Relaxed structures from a DFT study of these cases:
- H2 adsorbed on a full inhibitor layer of hexafluoroacetylacetone (enol) (bound by Hhfac → C5HO2F6* + ½ H2; 2.5 per nm²) on bare Ru(0001)
- the reaction C5HF6O2* + H2 → Hhfac + H* at a full inhibitor layer of hexafluoroacetylacetone (enol) (bound by Hhfac → C5HO2F6* + ½ H2; 2.5 per nm²) on bare Ru(0001)

They can include metastable forms and reference structures, such as a clean host or a free molecule. Learned potentials proposed many of the starting structures, and made any amorphous part.

A slab (C20F24H6O8Ru100), relaxed in r2SCAN+rVV10 with the first 50 atoms held:
158
Lattice="13.485 0 0 -6.7425 11.6784 0 0 0 27.5" pbc="T T F"
Ru 0 1.557 6
Ru 2.697 1.557 6
Ru 5.394 1.557 6
Ru 8.091 1.557 6
Ru 10.788 1.557 6
Ru -1.349 3.893 6
Ru 1.348 3.893 6
Ru 4.045 3.893 6
Ru 6.742 3.893 6
Ru 9.439 3.893 6
Ru -2.697 6.229 6
Ru 0 6.229 6
Ru 2.697 6.229 6
Ru 5.394 6.229 6
Ru 8.091 6.229 6
Ru -4.046 8.564 6
Ru -1.349 8.564 6
Ru 1.348 8.564 6
Ru 4.045 8.564 6
Ru 6.742 8.564 6
Ru -5.394 10.9 6
Ru -2.697 10.9 6
Ru 0 10.9 6
Ru 2.697 10.9 6
Ru 5.394 10.9 6
Ru 1.348 0.779 8.126
Ru 4.045 0.779 8.126
Ru 6.742 0.779 8.126
Ru 9.439 0.779 8.126
Ru 12.136 0.779 8.126
Ru 0 3.114 8.126
Ru 2.697 3.114 8.126
Ru 5.394 3.114 8.126
Ru 8.091 3.114 8.126
Ru 10.788 3.114 8.126
Ru -1.349 5.45 8.126
Ru 1.348 5.45 8.126
Ru 4.045 5.45 8.126
Ru 6.742 5.45 8.126
Ru 9.439 5.45 8.126
Ru -2.697 7.786 8.126
Ru 0 7.786 8.126
Ru 2.697 7.786 8.126
Ru 5.394 7.786 8.126
Ru 8.091 7.786 8.126
Ru -4.046 10.121 8.126
Ru -1.349 10.121 8.126
Ru 1.348 10.121 8.126
Ru 4.045 10.121 8.126
Ru 6.742 10.121 8.126
Ru -0.012 1.555 10.243
Ru 8.09 1.55 10.229
Ru 1.355 3.863 10.234
Ru 6.733 3.868 10.234
Ru -2.697 6.224 10.247
Ru -0.024 6.244 10.223
Ru 2.716 6.241 10.221
Ru 5.4 6.23 10.22
Ru 8.107 6.24 10.233
Ru -4.066 8.551 10.235
Ru 1.338 8.555 10.246
Ru -5.404 10.9 10.245
Ru -2.703 10.902 10.243
Ru 5.378 1.541 10.291
Ru 2.713 1.566 10.267
Ru 10.787 1.555 10.27
Ru -1.349 3.89 10.259
Ru 4.043 3.901 10.268
Ru 9.438 3.901 10.269
Ru -1.329 8.561 10.258
Ru 4.055 8.582 10.254
Ru 6.756 8.585 10.296
Ru -0.015 10.91 10.268
Ru 2.695 10.901 10.262
Ru 5.402 10.906 10.264
Ru 1.366 5.444 12.209
Ru 6.763 5.419 12.232
Ru 1.389 0.816 12.315
Ru 6.76 0.791 12.31
Ru 9.404 0.778 12.277
Ru 12.154 0.786 12.311
Ru 2.707 3.144 12.315
Ru 5.361 3.113 12.3
Ru 8.066 3.096 12.274
Ru 10.771 3.103 12.32
Ru 0.008 3.172 12.334
Ru -1.322 5.406 12.298
Ru 4.092 5.509 12.323
Ru 9.427 5.454 12.323
Ru -2.671 7.789 12.305
Ru 2.68 7.803 12.281
Ru 5.371 7.768 12.289
Ru -4.037 10.144 12.26
Ru -1.328 10.128 12.275
Ru 1.325 10.127 12.28
Ru 4.043 10.126 12.293
Ru 4.014 0.692 12.369
Ru 8.051 7.749 12.398
Ru 0.013 7.776 12.47
Ru 6.727 10.146 12.463
H -3.115 8.37 13.866
O 8.078 1.509 14.009
O -0.337 4.519 14.013
O 5.045 6.57 14.009
H -2.418 7.816 14.002
O -3.666 11.119 14.028
C 0.742 5.398 14.216
C 6.289 5.944 14.19
C 1.835 0.067 14.295
O 12.366 0.652 14.303
O 2.398 7.918 14.254
O 10.626 3.006 14.373
O 9.382 5.605 14.402
C 0.249 6.777 14.467
C 7.372 6.952 14.504
C 1.08 7.93 14.451
C -6.008 10.744 14.459
C 6.104 11.108 14.5
F 2.34 3.711 14.74
F 3.906 10.246 14.695
F 1.2 10.268 14.73
F 5.277 3.86 14.822
C 8.682 6.553 14.871
H -0.689 6.846 15.014
H 7.746 9.835 14.989
H 7.001 7.786 15.088
C 1.701 4.826 15.241
C 6.123 4.859 15.239
F 5.996 0.549 15.267
C 8.155 1.547 15.304
C 0.68 9.115 15.297
C 5.121 10.324 15.348
F -0.639 9.302 15.412
F 3.218 1.538 15.544
F 7.291 4.265 15.53
C 2.061 0.858 15.575
C 10.299 2.777 15.553
F 2.661 5.672 15.598
F 5.476 9.079 15.647
F 1.064 1.694 15.853
C 9.187 2.06 16.043
C 6.934 1.035 16.087
F -2.866 7.181 16.148
C 9.282 7.202 16.135
F 1.073 4.424 16.349
F -1.926 4.639 16.311
F -4.588 8.477 16.301
F 5.61 5.324 16.38
F 1.201 9.041 16.517
F 4.873 10.968 16.488
F 2.159 0 16.623
C 11.237 3.383 16.621
F -1.131 2.66 16.705
F 6.379 2.019 16.806
F 7.288 0.069 16.947
H 9.082 2.003 17.117
F 8.855 6.501 17.196
F 10.666 3.401 17.838

A slab (C20F24H6O8Ru100), relaxed in r2SCAN+rVV10 with the first 50 atoms held:
158
Lattice="13.485 0 0 -6.7425 11.6784 0 0 0 27.5" pbc="T T F"
Ru 0 1.557 6
Ru 2.697 1.557 6
Ru 5.394 1.557 6
Ru 8.091 1.557 6
Ru 10.788 1.557 6
Ru -1.349 3.893 6
Ru 1.348 3.893 6
Ru 4.045 3.893 6
Ru 6.742 3.893 6
Ru 9.439 3.893 6
Ru -2.697 6.229 6
Ru 0 6.229 6
Ru 2.697 6.229 6
Ru 5.394 6.229 6
Ru 8.091 6.229 6
Ru -4.046 8.564 6
Ru -1.349 8.564 6
Ru 1.348 8.564 6
Ru 4.045 8.564 6
Ru 6.742 8.564 6
Ru -5.394 10.9 6
Ru -2.697 10.9 6
Ru 0 10.9 6
Ru 2.697 10.9 6
Ru 5.394 10.9 6
Ru 1.348 0.779 8.126
Ru 4.045 0.779 8.126
Ru 6.742 0.779 8.126
Ru 9.439 0.779 8.126
Ru 12.136 0.779 8.126
Ru 0 3.114 8.126
Ru 2.697 3.114 8.126
Ru 5.394 3.114 8.126
Ru 8.091 3.114 8.126
Ru 10.788 3.114 8.126
Ru -1.349 5.45 8.126
Ru 1.348 5.45 8.126
Ru 4.045 5.45 8.126
Ru 6.742 5.45 8.126
Ru 9.439 5.45 8.126
Ru -2.697 7.786 8.126
Ru 0 7.786 8.126
Ru 2.697 7.786 8.126
Ru 5.394 7.786 8.126
Ru 8.091 7.786 8.126
Ru -4.046 10.121 8.126
Ru -1.349 10.121 8.126
Ru 1.348 10.121 8.126
Ru 4.045 10.121 8.126
Ru 6.742 10.121 8.126
Ru -0.003 1.565 10.249
Ru 8.09 1.55 10.229
Ru 1.354 3.865 10.237
Ru 6.735 3.874 10.234
Ru -0.018 6.244 10.227
Ru 2.71 6.238 10.222
Ru 5.4 6.229 10.224
Ru 8.101 6.24 10.236
Ru 1.34 8.562 10.243
Ru 4.056 8.575 10.241
Ru -5.402 10.892 10.249
Ru 2.689 10.909 10.247
Ru 5.381 1.545 10.292
Ru 10.788 1.548 10.274
Ru 2.703 1.559 10.266
Ru -1.347 3.887 10.254
Ru 4.04 3.897 10.264
Ru 9.44 3.903 10.263
Ru -2.697 6.237 10.261
Ru -4.047 8.551 10.252
Ru -1.34 8.561 10.273
Ru 6.753 8.58 10.27
Ru -2.701 10.901 10.252
Ru -0.021 10.903 10.27
Ru 5.413 10.914 10.254
Ru 1.364 5.446 12.218
Ru 6.745 5.425 12.243
Ru 4.048 0.736 12.329
Ru 1.378 0.789 12.324
Ru 6.757 0.796 12.313
Ru 9.404 0.779 12.278
Ru 12.149 0.788 12.328
Ru 2.705 3.139 12.316
Ru 5.365 3.122 12.301
Ru 8.071 3.091 12.272
Ru 10.772 3.105 12.314
Ru 0.008 3.176 12.337
Ru -1.32 5.404 12.293
Ru 4.084 5.508 12.32
Ru 9.43 5.454 12.3
Ru -2.679 7.793 12.303
Ru 2.674 7.8 12.278
Ru 5.37 7.764 12.286
Ru -4.027 10.146 12.281
Ru -1.343 10.125 12.288
Ru 1.321 10.134 12.282
Ru 4.062 10.131 12.31
Ru 6.757 10.155 12.367
Ru 8.09 7.726 12.452
Ru 0.005 7.783 12.463
O 8.056 1.578 14.009
O -0.345 4.531 14.011
O 4.966 6.573 13.999
H 4.185 9.618 13.96
H 3.652 10.324 13.981
O -3.931 10.859 14.137
C 0.724 5.419 14.226
C 6.229 5.981 14.21
O 9.244 5.605 14.296
O 2.384 7.895 14.256
C -5.063 11.641 14.288
O 12.131 0.684 14.422
O 10.612 3.091 14.363
C 0.219 6.799 14.464
C 8.657 6.77 14.539
C 7.265 7.022 14.485
C 1.069 7.939 14.455
C 7.184 10.762 14.48
F 1.273 10.273 14.746
F 2.367 3.775 14.778
F 5.338 3.837 14.834
F -2.77 7.932 14.794
C 5.971 11.368 14.92
H -0.724 6.881 14.998
H 6.908 7.901 15.015
H 7.438 9.888 15.07
F 5.994 0.599 15.279
C 8.122 1.659 15.304
C 1.671 4.856 15.272
C 6.077 4.913 15.278
C 0.706 9.135 15.307
F 3.142 1.471 15.389
C -3.944 7.608 15.444
F -0.599 9.373 15.424
C 1.966 0.832 15.508
C 10.249 2.924 15.542
F 1.002 1.73 15.739
F 7.256 4.426 15.673
F 2.585 5.727 15.683
F -4.48 8.744 15.873
C 9.125 2.231 16.037
C 6.931 1.096 16.095
F -1.885 4.751 16.244
F 5.346 9.446 16.192
C 5.301 10.792 16.185
F 1.015 4.412 16.349
F 4.018 11.158 16.276
F 5.44 5.367 16.36
F -3.582 6.903 16.517
F 1.228 9.035 16.526
F 2.059 0.064 16.616
C 11.184 3.54 16.604
F 6.361 2.045 16.846
F -1.232 2.746 16.76
F 7.328 0.12 16.925
H 9.003 2.213 17.111
F 5.938 11.233 17.273
F 10.584 3.653 17.8

A slab (C15F18H4O6Ru100), relaxed in r2SCAN+rVV10 with the first 50 atoms held:
143
Lattice="13.485 0 0 -6.7425 11.6784 0 0 0 27.5" pbc="T T F"
Ru 0 1.557 6
Ru 2.697 1.557 6
Ru 5.394 1.557 6
Ru 8.091 1.557 6
Ru 10.788 1.557 6
Ru -1.349 3.893 6
Ru 1.348 3.893 6
Ru 4.045 3.893 6
Ru 6.742 3.893 6
Ru 9.439 3.893 6
Ru -2.697 6.229 6
Ru 0 6.229 6
Ru 2.697 6.229 6
Ru 5.394 6.229 6
Ru 8.091 6.229 6
Ru -4.046 8.564 6
Ru -1.349 8.564 6
Ru 1.348 8.564 6
Ru 4.045 8.564 6
Ru 6.742 8.564 6
Ru -5.394 10.9 6
Ru -2.697 10.9 6
Ru 0 10.9 6
Ru 2.697 10.9 6
Ru 5.394 10.9 6
Ru 1.348 0.779 8.126
Ru 4.045 0.779 8.126
Ru 6.742 0.779 8.126
Ru 9.439 0.779 8.126
Ru 12.136 0.779 8.126
Ru 0 3.114 8.126
Ru 2.697 3.114 8.126
Ru 5.394 3.114 8.126
Ru 8.091 3.114 8.126
Ru 10.788 3.114 8.126
Ru -1.349 5.45 8.126
Ru 1.348 5.45 8.126
Ru 4.045 5.45 8.126
Ru 6.742 5.45 8.126
Ru 9.439 5.45 8.126
Ru -2.697 7.786 8.126
Ru 0 7.786 8.126
Ru 2.697 7.786 8.126
Ru 5.394 7.786 8.126
Ru 8.091 7.786 8.126
Ru -4.046 10.121 8.126
Ru -1.349 10.121 8.126
Ru 1.348 10.121 8.126
Ru 4.045 10.121 8.126
Ru 6.742 10.121 8.126
Ru 8.09 1.547 10.231
Ru -0.014 1.56 10.225
Ru 2.713 1.573 10.249
Ru -1.352 3.903 10.237
Ru 6.731 3.87 10.233
Ru 5.39 6.235 10.223
Ru 8.099 6.246 10.238
Ru -5.4 10.882 10.241
Ru -2.705 10.902 10.248
Ru 5.38 1.536 10.296
Ru 10.786 1.551 10.256
Ru 1.349 3.886 10.266
Ru 4.044 3.903 10.256
Ru 9.436 3.903 10.252
Ru -2.688 6.233 10.25
Ru 0 6.232 10.253
Ru 2.703 6.224 10.259
Ru -4.054 8.552 10.255
Ru -1.347 8.566 10.257
Ru 1.341 8.56 10.252
Ru 4.048 8.569 10.258
Ru 6.753 8.585 10.299
Ru -0.009 10.903 10.263
Ru 2.694 10.895 10.251
Ru 5.406 10.899 10.259
Ru 6.74 5.418 12.235
Ru 1.382 0.806 12.325
Ru 6.767 0.78 12.322
Ru 9.409 0.768 12.273
Ru 12.14 0.776 12.294
Ru 5.362 3.105 12.3
Ru 8.073 3.089 12.271
Ru 10.801 3.118 12.284
Ru 0.006 3.164 12.296
Ru 2.708 3.184 12.317
Ru 9.442 5.446 12.285
Ru -1.296 5.467 12.287
Ru 1.347 5.458 12.302
Ru -2.662 7.795 12.3
Ru 0.013 7.78 12.3
Ru 2.653 7.802 12.283
Ru 5.361 7.771 12.313
Ru -4.011 10.141 12.297
Ru -1.314 10.104 12.289
Ru 1.335 10.081 12.287
Ru 4.017 10.094 12.298
Ru 4.027 0.694 12.361
Ru 4.069 5.495 12.359
Ru 8.098 7.716 12.46
Ru 6.71 10.149 12.483
H 1.326 2.362 13.296
O 8.217 1.535 13.984
O 5.035 6.548 14.029
O -3.725 11.185 14.073
C 6.299 5.938 14.221
C 1.777 0.116 14.297
O 12.267 0.656 14.296
O 10.738 3.064 14.314
O 9.311 5.52 14.286
C 8.747 6.692 14.532
C 7.357 6.963 14.492
C -6.065 10.802 14.491
C 6.039 11.13 14.516
F -2.625 7.771 14.778
F 3.865 10.194 14.776
F 5.273 3.872 14.869
H 7.031 7.838 15.04
H 7.697 9.899 15.02
C 8.426 1.408 15.269
F 2.991 1.932 15.258
C 6.144 4.85 15.271
C -3.819 7.521 15.416
C 5.09 10.33 15.391
C 1.959 1.087 15.461
C 10.5 2.75 15.488
F 0.732 10.95 15.508
F 6.141 0.977 15.64
F 7.298 4.231 15.556
F 0.872 1.824 15.709
F 5.499 9.102 15.708
F -4.306 8.703 15.796
C 7.372 0.544 15.949
C 9.449 1.947 15.994
F -1.038 4.015 15.971
F 5.651 5.333 16.419
C 11.467 3.322 16.542
F -3.507 6.837 16.517
F 4.851 10.987 16.529
F 2.24 0.398 16.586
H 9.45 1.76 17.059
F 7.493 0.529 17.275
F 12.004 2.337 17.276
F 10.803 4.136 17.381

A slab (C20F24H4O8Ru100), relaxed in r2SCAN+rVV10 with the first 50 atoms held:
156
Lattice="13.485 0 0 -6.7425 11.6784 0 0 0 27.5" pbc="T T F"
Ru 0 1.557 6
Ru 2.697 1.557 6
Ru 5.394 1.557 6
Ru 8.091 1.557 6
Ru 10.788 1.557 6
Ru -1.349 3.893 6
Ru 1.348 3.893 6
Ru 4.045 3.893 6
Ru 6.742 3.893 6
Ru 9.439 3.893 6
Ru -2.697 6.229 6
Ru 0 6.229 6
Ru 2.697 6.229 6
Ru 5.394 6.229 6
Ru 8.091 6.229 6
Ru -4.046 8.564 6
Ru -1.349 8.564 6
Ru 1.348 8.564 6
Ru 4.045 8.564 6
Ru 6.742 8.564 6
Ru -5.394 10.9 6
Ru -2.697 10.9 6
Ru 0 10.9 6
Ru 2.697 10.9 6
Ru 5.394 10.9 6
Ru 1.348 0.779 8.126
Ru 4.045 0.779 8.126
Ru 6.742 0.779 8.126
Ru 9.439 0.779 8.126
Ru 12.136 0.779 8.126
Ru 0 3.114 8.126
Ru 2.697 3.114 8.126
Ru 5.394 3.114 8.126
Ru 8.091 3.114 8.126
Ru 10.788 3.114 8.126
Ru -1.349 5.45 8.126
Ru 1.348 5.45 8.126
Ru 4.045 5.45 8.126
Ru 6.742 5.45 8.126
Ru 9.439 5.45 8.126
Ru -2.697 7.786 8.126
Ru 0 7.786 8.126
Ru 2.697 7.786 8.126
Ru 5.394 7.786 8.126
Ru 8.091 7.786 8.126
Ru -4.046 10.121 8.126
Ru -1.349 10.121 8.126
Ru 1.348 10.121 8.126
Ru 4.045 10.121 8.126
Ru 6.742 10.121 8.126
Ru 8.088 1.55 10.228
Ru -0.011 1.556 10.241
Ru 1.355 3.865 10.234
Ru 6.733 3.87 10.234
Ru -0.019 6.246 10.225
Ru 2.714 6.24 10.22
Ru 5.4 6.233 10.221
Ru 8.099 6.241 10.234
Ru 1.337 8.559 10.243
Ru -5.4 10.891 10.244
Ru 5.376 1.541 10.294
Ru 2.713 1.566 10.267
Ru 10.786 1.554 10.266
Ru -1.347 3.89 10.254
Ru 4.044 3.9 10.266
Ru 9.438 3.902 10.26
Ru -2.696 6.237 10.256
Ru -4.053 8.547 10.251
Ru -1.34 8.561 10.272
Ru 4.057 8.582 10.253
Ru 6.76 8.588 10.289
Ru -2.705 10.905 10.253
Ru -0.021 10.905 10.269
Ru 2.694 10.902 10.259
Ru 5.403 10.905 10.264
Ru 1.369 5.448 12.211
Ru 6.746 5.421 12.238
Ru 1.384 0.814 12.306
Ru 6.759 0.793 12.309
Ru 9.402 0.782 12.274
Ru 12.149 0.791 12.303
Ru 2.71 3.148 12.314
Ru 5.363 3.113 12.302
Ru 8.068 3.093 12.27
Ru 10.773 3.104 12.311
Ru 0.011 3.171 12.332
Ru -1.318 5.407 12.294
Ru 9.434 5.447 12.293
Ru 4.09 5.511 12.322
Ru -2.678 7.787 12.299
Ru 2.679 7.805 12.275
Ru 5.372 7.775 12.292
Ru -4.021 10.134 12.275
Ru -1.344 10.114 12.286
Ru 1.324 10.129 12.278
Ru 4.043 10.128 12.291
Ru 4.008 0.699 12.374
Ru 8.098 7.721 12.453
Ru 0.007 7.783 12.465
Ru 6.721 10.153 12.453
O 8.093 1.539 14.005
O -0.326 4.538 14.003
O 5 6.567 14.002
O -3.707 11.144 14.04
C 0.744 5.425 14.219
C 6.257 5.964 14.21
O 2.401 7.926 14.245
C 1.799 0.096 14.295
O 12.318 0.698 14.304
O 9.279 5.558 14.295
O 10.647 3.064 14.36
C 1.084 7.95 14.447
C 8.698 6.721 14.54
C 0.243 6.804 14.462
C 7.311 6.988 14.485
C -6.058 10.791 14.452
C 6.062 11.164 14.507
F 1.225 10.293 14.701
F 3.873 10.274 14.695
F 2.37 3.768 14.759
F 5.339 3.829 14.827
F -2.705 7.834 14.785
H -0.696 6.881 15.005
H 6.978 7.868 15.019
H 7.677 9.88 14.979
F 6.012 0.605 15.275
C 8.168 1.611 15.301
C 1.696 4.861 15.256
C 6.102 4.889 15.27
C 0.71 9.145 15.294
C -3.891 7.56 15.433
F -0.597 9.349 15.446
C 5.083 10.367 15.351
C 10.293 2.88 15.538
C 2.009 0.903 15.568
F 3.175 1.568 15.552
F 7.279 4.378 15.642
F 2.626 5.725 15.644
F 5.452 9.124 15.652
F 1.015 1.756 15.811
F -4.39 8.73 15.822
C 9.183 2.162 16.033
C 6.96 1.078 16.091
F -1.866 4.73 16.223
F 1.053 4.436 16.348
F 5.489 5.343 16.366
F -3.562 6.879 16.529
F 1.271 9.077 16.497
F 4.827 11.008 16.491
F 2.072 0.061 16.631
C 11.205 3.525 16.606
F 6.414 2.042 16.841
F -1.212 2.748 16.81
F 7.332 0.094 16.923
H 9.064 2.138 17.107
F 10.571 3.668 17.783

A slab (C15F18H4O6Ru100), relaxed in r2SCAN+rVV10 with the first 50 atoms held:
143
Lattice="13.485 0 0 -6.7425 11.6784 0 0 0 27.5" pbc="T T F"
Ru 0 1.557 6
Ru 2.697 1.557 6
Ru 5.394 1.557 6
Ru 8.091 1.557 6
Ru 10.788 1.557 6
Ru -1.349 3.893 6
Ru 1.348 3.893 6
Ru 4.045 3.893 6
Ru 6.742 3.893 6
Ru 9.439 3.893 6
Ru -2.697 6.229 6
Ru 0 6.229 6
Ru 2.697 6.229 6
Ru 5.394 6.229 6
Ru 8.091 6.229 6
Ru -4.046 8.564 6
Ru -1.349 8.564 6
Ru 1.348 8.564 6
Ru 4.045 8.564 6
Ru 6.742 8.564 6
Ru -5.394 10.9 6
Ru -2.697 10.9 6
Ru 0 10.9 6
Ru 2.697 10.9 6
Ru 5.394 10.9 6
Ru 1.348 0.779 8.126
Ru 4.045 0.779 8.126
Ru 6.742 0.779 8.126
Ru 9.439 0.779 8.126
Ru 12.136 0.779 8.126
Ru 0 3.114 8.126
Ru 2.697 3.114 8.126
Ru 5.394 3.114 8.126
Ru 8.091 3.114 8.126
Ru 10.788 3.114 8.126
Ru -1.349 5.45 8.126
Ru 1.348 5.45 8.126
Ru 4.045 5.45 8.126
Ru 6.742 5.45 8.126
Ru 9.439 5.45 8.126
Ru -2.697 7.786 8.126
Ru 0 7.786 8.126
Ru 2.697 7.786 8.126
Ru 5.394 7.786 8.126
Ru 8.091 7.786 8.126
Ru -4.046 10.121 8.126
Ru -1.349 10.121 8.126
Ru 1.348 10.121 8.126
Ru 4.045 10.121 8.126
Ru 6.742 10.121 8.126
Ru 8.09 1.546 10.228
Ru -0.02 1.559 10.21
Ru 2.714 1.574 10.234
Ru 6.733 3.872 10.236
Ru -2.689 6.233 10.249
Ru 2.699 6.209 10.246
Ru 5.389 6.234 10.22
Ru 8.1 6.246 10.239
Ru -5.397 10.869 10.232
Ru 5.383 1.539 10.285
Ru 10.782 1.552 10.255
Ru -1.346 3.897 10.252
Ru 1.351 3.892 10.269
Ru 4.04 3.903 10.274
Ru 9.438 3.905 10.254
Ru 0.002 6.228 10.259
Ru -4.054 8.556 10.266
Ru -1.348 8.566 10.259
Ru 1.341 8.559 10.26
Ru 4.048 8.575 10.259
Ru 6.753 8.588 10.301
Ru -2.702 10.9 10.254
Ru -0.017 10.906 10.251
Ru 2.698 10.893 10.256
Ru 5.409 10.895 10.263
Ru 1.363 0.806 12.227
Ru 6.738 5.422 12.235
Ru 4.002 0.712 12.35
Ru 6.768 0.777 12.313
Ru 9.404 0.771 12.273
Ru 12.137 0.783 12.288
Ru 0.023 3.134 12.287
Ru 2.694 3.142 12.314
Ru 5.37 3.104 12.302
Ru 8.075 3.087 12.27
Ru 10.799 3.118 12.288
Ru 9.441 5.449 12.29
Ru -1.3 5.462 12.29
Ru 1.34 5.451 12.302
Ru -2.663 7.8 12.303
Ru 0 7.771 12.3
Ru 2.655 7.789 12.3
Ru 5.362 7.769 12.31
Ru -4.002 10.145 12.319
Ru -1.317 10.098 12.292
Ru 1.327 10.085 12.304
Ru 4.034 10.099 12.31
Ru 4.076 5.505 12.351
Ru 8.096 7.721 12.464
Ru 6.713 10.163 12.501
H 2.604 9.287 13.382
O 8.221 1.56 13.986
O 5.029 6.552 14.032
O -3.721 11.397 14.05
C 1.757 0.32 14.225
C 6.292 5.942 14.222
O 12.223 0.703 14.293
O 10.755 3.118 14.318
O 9.303 5.531 14.291
C 8.737 6.705 14.528
C 7.346 6.97 14.494
C -6.032 10.97 14.492
C 6.061 11.222 14.559
F 5.284 3.859 14.844
F -2.623 7.745 14.802
F 2.84 2.348 14.872
H 7.016 7.851 15.03
H -5.69 10.095 15.03
C 1.884 1.437 15.245
F 3.934 10.345 15.155
C 8.429 1.456 15.273
C 6.137 4.85 15.266
F 0.751 2.126 15.413
C -3.836 7.54 15.413
C 10.478 2.841 15.493
F 0.735 11 15.534
F 7.292 4.245 15.567
C 5.218 10.443 15.559
F 6.146 1.028 15.653
F -4.311 8.742 15.743
F 5.656 9.204 15.814
C 7.378 0.596 15.963
C 9.435 2.025 15.996
F -1.185 4.274 16.003
F 2.264 0.977 16.445
F 5.615 5.318 16.407
F -3.571 6.883 16.543
C 11.395 3.473 16.558
F 5.205 11.111 16.724
H 9.424 1.863 17.065
F 7.502 0.594 17.29
F -1.451 2.518 17.252
F 10.67 4.19 17.432

A slab (C15F18H4O6Ru100), relaxed in r2SCAN+rVV10 with the first 50 atoms held:
143
Lattice="13.485 0 0 -6.7425 11.6784 0 0 0 27.5" pbc="T T F"
Ru 0 1.557 6
Ru 2.697 1.557 6
Ru 5.394 1.557 6
Ru 8.091 1.557 6
Ru 10.788 1.557 6
Ru -1.348 3.893 6
Ru 1.348 3.893 6
Ru 4.045 3.893 6
Ru 6.742 3.893 6
Ru 9.44 3.893 6
Ru -2.697 6.228 6
Ru 0 6.228 6
Ru 2.697 6.228 6
Ru 5.394 6.228 6
Ru 8.091 6.228 6
Ru -4.045 8.564 6
Ru -1.348 8.564 6
Ru 1.348 8.564 6
Ru 4.045 8.564 6
Ru 6.742 8.564 6
Ru -5.394 10.9 6
Ru -2.697 10.9 6
Ru 0 10.9 6
Ru 2.697 10.9 6
Ru 5.394 10.9 6
Ru 1.348 0.779 8.126
Ru 4.045 0.779 8.126
Ru 6.742 0.779 8.126
Ru 9.44 0.779 8.126
Ru 12.136 0.779 8.126
Ru 0 3.114 8.126
Ru 2.697 3.114 8.126
Ru 5.394 3.114 8.126
Ru 8.091 3.114 8.126
Ru 10.788 3.114 8.126
Ru -1.348 5.45 8.126
Ru 1.348 5.45 8.126
Ru 4.045 5.45 8.126
Ru 6.742 5.45 8.126
Ru 9.44 5.45 8.126
Ru -2.697 7.786 8.126
Ru 0 7.786 8.126
Ru 2.697 7.786 8.126
Ru 5.394 7.786 8.126
Ru 8.091 7.786 8.126
Ru -4.045 10.121 8.126
Ru -1.348 10.121 8.126
Ru 1.348 10.121 8.126
Ru 4.045 10.121 8.126
Ru 6.742 10.121 8.126
Ru 8.09 1.547 10.229
Ru -0.018 1.561 10.211
Ru 2.714 1.574 10.234
Ru 6.731 3.873 10.235
Ru -2.688 6.232 10.248
Ru 5.391 6.233 10.222
Ru 8.098 6.246 10.238
Ru -5.398 10.87 10.233
Ru -2.708 10.904 10.248
Ru 2.7 10.894 10.25
Ru 5.381 1.539 10.284
Ru 10.782 1.553 10.255
Ru -1.346 3.899 10.252
Ru 1.351 3.892 10.268
Ru 4.04 3.904 10.273
Ru 9.437 3.904 10.253
Ru 0.003 6.224 10.252
Ru 2.701 6.219 10.258
Ru -4.054 8.555 10.262
Ru -1.348 8.568 10.264
Ru 1.342 8.56 10.258
Ru 4.048 8.57 10.257
Ru 6.752 8.589 10.3
Ru -0.011 10.901 10.267
Ru 5.404 10.895 10.262
Ru 1.362 0.808 12.232
Ru 6.74 5.42 12.24
Ru 6.765 0.789 12.312
Ru 9.398 0.771 12.273
Ru 12.138 0.786 12.282
Ru 0.024 3.135 12.285
Ru 2.695 3.145 12.313
Ru 5.368 3.102 12.299
Ru 8.075 3.088 12.27
Ru 10.8 3.12 12.289
Ru 1.349 5.448 12.302
Ru 9.441 5.448 12.287
Ru -1.301 5.465 12.291
Ru -2.672 7.793 12.3
Ru 0.014 7.763 12.318
Ru 2.663 7.794 12.284
Ru 5.361 7.773 12.31
Ru -4.009 10.146 12.316
Ru -1.33 10.107 12.31
Ru 1.351 10.089 12.304
Ru 4.022 10.089 12.302
Ru 4 0.713 12.352
Ru 4.074 5.5 12.357
Ru 8.098 7.72 12.464
Ru 6.717 10.165 12.495
H -0.01 9.329 13.397
O 8.235 1.57 13.99
O 5.032 6.561 14.031
O -3.736 11.376 14.05
C 1.742 0.297 14.232
C 6.296 5.952 14.224
O 12.212 0.688 14.282
O 10.779 3.125 14.32
O 9.307 5.532 14.289
C 8.744 6.708 14.523
C 7.353 6.978 14.491
C -6.048 10.944 14.496
C 6.043 11.193 14.521
F -2.616 7.754 14.782
F 3.919 10.155 14.803
F 2.839 2.308 14.904
F 5.269 3.89 14.879
H 7.03 7.857 15.033
H -5.713 10.067 15.035
C 1.876 1.405 15.262
C 8.435 1.485 15.279
C 6.138 4.871 15.279
F 0.747 2.099 15.434
C -3.825 7.544 15.403
C 5.133 10.368 15.413
C 10.496 2.855 15.495
F 6.15 1.024 15.611
F 7.291 4.255 15.574
F 0.78 11.025 15.614
F -4.299 8.745 15.739
F 5.606 9.171 15.762
C 7.381 0.636 15.978
C 9.444 2.054 16.001
F -1.151 4.266 16.006
F 5.639 5.36 16.423
F 2.246 0.927 16.461
F -3.547 6.886 16.529
F 4.861 11.04 16.536
C 11.419 3.476 16.561
H 9.424 1.906 17.072
F 7.461 0.699 17.307
F -1.439 2.513 17.255
F 10.703 4.202 17.434
